Relaxed surfaces of AuCoO2 (R-3m)

Miller indices refer to the conventional cell with roughly a = 2.9 Å, c = 18.0 Å. A slab's termination, or an adsorbate's site, needn't be the most stable one. Unless it was free, the lattice is the bulk crystal's, which may come from another functional.

A (01-12) slab (7 Au, 7 Co and 14 O atoms), relaxed in r2SCAN+rVV10:
28
Lattice="2.8706 0 0 0 6.2945 0 0 0 29.7099" pbc="T T F"
O 0 3.053 7.223
Au 0 5.056 7.625
Co 1.435 1.995 7.741
O 0 0.769 8.163
O 1.435 2.321 9.547
Co 0 1.186 10.055
Au 1.435 4.353 10.051
O 1.435 0.061 10.606
O 0 1.658 11.906
Co 1.435 0.529 12.457
Au 0 3.676 12.455
O 0 5.692 13.007
O 1.435 1.005 14.305
Au 1.435 3.022 14.855
Co 0 6.169 14.855
O 1.435 5.038 15.405
O 0 0.351 16.703
Au 0 2.367 17.255
Co 1.435 5.515 17.253
O 0 4.385 17.804
O 1.435 5.982 19.104
Au 1.435 1.69 19.658
Co 0 4.858 19.655
O 1.435 3.723 20.163
O 0 5.274 21.547
Co 1.435 4.049 21.969
Au 0 0.987 22.085
O 0 2.991 22.487

A (11-20) slab (8 Au, 8 Co and 16 O atoms), relaxed in r2SCAN+rVV10:
32
Lattice="4.972 0 0 1.6573 6.0724 0 0 0 24.2671" pbc="T T F"
Au 0 0 7.141
O 4.878 2.051 7.147
O 1.751 4.021 7.147
Co 3.315 3.036 7.254
Au 2.486 0 8.487
Co 0.829 3.036 8.503
O 2.46 2.093 8.556
O 4.17 3.979 8.556
Au 0 0 9.992
O 4.97 2.086 9.983
Co 3.315 3.036 9.999
O 1.659 3.986 9.983
Au 2.486 0 11.404
O 2.485 2.09 11.416
Co 0.829 3.036 11.407
O 4.144 3.982 11.416
Au 0 0 12.863
O 4.971 2.09 12.851
Co 3.315 3.036 12.86
O 1.658 3.982 12.851
Au 2.486 0 14.275
O 2.484 2.086 14.284
Co 0.829 3.036 14.268
O 4.145 3.986 14.284
O 4.946 2.093 15.711
O 1.684 3.979 15.711
Au 0 0 15.78
Co 3.315 3.036 15.764
Co 0.829 3.036 17.013
Au 2.486 0 17.126
O 2.392 2.051 17.12
O 4.237 4.021 17.12

A (01-12) slab (10 Au, 10 Co and 20 O atoms), relaxed in r2SCAN+rVV10 with the first 10 atoms held:
40
Lattice="2.8706 0 0 0 6.2945 0 0 0 36.9048" pbc="T T F"
O 1.435 5.037 15.405
O 0 0.352 16.703
Au 0 2.367 17.253
Co 1.435 5.514 17.253
O 0 4.383 17.803
O 1.435 5.992 19.101
Au 1.435 1.713 19.652
Co 0 4.86 19.652
O 1.435 3.728 20.202
O 0 5.337 21.5
O 0 3.053 7.223
Au 0 5.056 7.625
Co 1.435 1.995 7.741
O 0 0.769 8.163
O 1.435 2.321 9.547
Co 0 1.186 10.055
Au 1.435 4.353 10.051
O 1.435 0.061 10.606
O 0 1.658 11.906
Co 1.435 0.529 12.457
Au 0 3.676 12.455
O 0 5.692 13.007
O 1.435 1.005 14.305
Au 1.435 3.022 14.855
Co 0 6.169 14.855
Au 0 1.058 22.05
Co 1.435 4.205 22.05
O 0 3.074 22.6
O 1.435 4.682 23.898
Au 1.435 0.403 24.45
Co 0 3.551 24.448
O 1.435 2.421 24.999
O 0 4.018 26.299
Co 1.435 2.894 26.849
Au 0 6.021 26.853
O 0 1.759 27.358
O 1.435 3.31 28.742
Co 0 2.085 29.164
Au 1.435 5.318 29.28
O 1.435 1.027 29.682
